Relaxed structures: β-Al1.25Ga0.75O3/β-Ga2O3 on β-AlIn0.25Ga0.75O3(010)

Each layer is strained to the substrate's lattice, and an alloy is one ordered cell. In a superlattice, the layers' middles were held while the interfaces relaxed.

A superlattice of the two layers (Al18Ga38O84), relaxed in r2SCAN:
140
Lattice="5.767 0 0 -2.8393 11.8784 0 0 0 20.8675" pbc="T T T"
Al 4.33 1.08 -0.001
O 0.149 1.89 0.025
O 2.804 2.064 0.01
O 0.182 9.841 0.017
O 2.738 9.952 0.029
O 1.512 0.021 1.435
O 4.133 4 1.446
Ga 0.003 4.837 1.446
Ga 2.907 6.997 1.448
O 4.278 0.065 1.452
Al 1.383 1.882 1.461
O 1.594 3.823 1.45
O -1.247 7.885 1.504
O 1.346 8.041 1.494
Al 1.531 10.029 1.466
Al 4.341 1.07 2.914
O 0.171 1.88 2.915
O 2.79 2.051 2.913
Al 2.962 4.014 2.914
O 2.843 5.898 2.915
O 0.078 5.951 2.904
Al -0.017 7.839 2.925
O 0.184 9.818 2.917
O 2.706 9.988 2.921
Ga -1.417 10.807 2.903
O 1.509 0.012 4.374
O 4.277 0.064 4.374
Al 1.375 1.876 4.374
O 1.593 3.824 4.374
O 4.145 3.992 4.374
Ga 0.007 4.854 4.374
Ga 2.924 7.017 4.374
O -1.212 7.888 4.374
O 1.333 8.037 4.374
Al 1.527 10.028 4.374
Al 4.337 1.073 5.832
O 0.169 1.88 5.832
O 2.788 2.052 5.832
Al 2.962 4.013 5.832
O 2.851 5.906 5.832
O 0.082 5.961 5.832
Al -0.018 7.843 5.832
O 0.184 9.813 5.832
O 2.704 9.973 5.832
Ga -1.421 10.798 5.832
O 1.506 0.003 7.305
O 4.269 0.052 7.28
Al 1.379 1.873 7.278
O 1.594 3.828 7.288
O 4.145 4.008 7.288
Ga 0.011 4.861 7.299
Ga 2.925 7.013 7.296
O -1.212 7.885 7.287
O 1.333 8.033 7.287
Al 1.527 10.023 7.289
Al 4.324 1.056 8.735
O 0.136 1.881 8.702
O 2.805 2.058 8.717
Al 2.966 4.024 8.743
Al -0.018 7.847 8.742
O 0.181 9.804 8.75
O 2.702 9.962 8.749
O 2.856 5.912 8.765
O 0.083 5.97 8.764
Ga -1.424 10.783 8.767
O 4.273 0.023 10.177
Ga 1.35 1.882 10.215
O 1.598 3.875 10.181
O 4.171 3.989 10.188
Ga 0.013 4.873 10.232
Ga 2.914 7.021 10.228
O -1.234 7.892 10.18
O 1.344 8.044 10.19
Al 1.532 10.002 10.217
O -1.346 11.841 10.258
Ga 4.32 1.041 11.713
O 0.143 1.957 11.736
O 2.755 2.057 11.739
Ga 2.996 4.045 11.728
O 0.072 5.904 11.747
O 2.865 5.983 11.743
Ga -0.054 7.836 11.72
O 0.184 9.832 11.685
O 2.726 9.944 11.676
Ga -1.418 10.789 11.747
Ga 1.357 1.889 13.248
O -1.261 7.916 13.245
O 1.339 8.005 13.248
Ga 1.571 9.988 13.242
O 4.276 0.034 13.252
O 1.593 3.88 13.251
O 4.189 3.985 13.255
Ga 0.022 4.868 13.26
Ga 2.914 7.009 13.259
O -1.362 11.831 13.256
Ga 4.329 1.065 14.775
O 0.159 1.957 14.775
O 2.756 2.058 14.775
Ga 2.988 4.047 14.775
O 0.065 5.901 14.775
O 2.863 5.978 14.775
Ga -0.06 7.831 14.775
O 0.171 9.821 14.775
O 2.769 9.922 14.775
Ga -1.402 10.814 14.775
O 4.282 0.039 16.298
Ga 1.359 1.892 16.298
O 1.591 3.882 16.298
O 4.189 3.983 16.298
Ga 0.018 4.875 16.298
Ga 2.91 7.004 16.298
O -1.261 7.896 16.298
O 1.337 7.997 16.298
Ga 1.568 9.987 16.298
O -1.355 11.84 16.298
Ga 4.329 1.059 17.834
O 0.156 1.964 17.826
O 2.755 2.058 17.82
Ga 2.995 4.035 17.83
O 0.06 5.892 17.824
O 2.857 5.965 17.812
Ga -0.057 7.829 17.827
O 0.175 9.824 17.826
O 2.759 9.939 17.828
Ga -1.401 10.806 17.808
Ga 0.006 4.846 19.333
Ga 2.904 6.983 19.338
O -1.275 7.906 19.338
O 1.341 8.005 19.339
O -1.345 11.838 19.317
O 4.287 0.089 19.398
Ga 1.35 1.883 19.362
O 1.599 3.866 19.395
O 4.157 3.981 19.386
Ga 1.566 10.015 19.354
Al 2.962 4.018 20.846
O 0.069 5.904 20.823
O 2.852 5.911 20.827
Ga -0.053 7.834 20.848
Ga -1.414 10.815 20.833
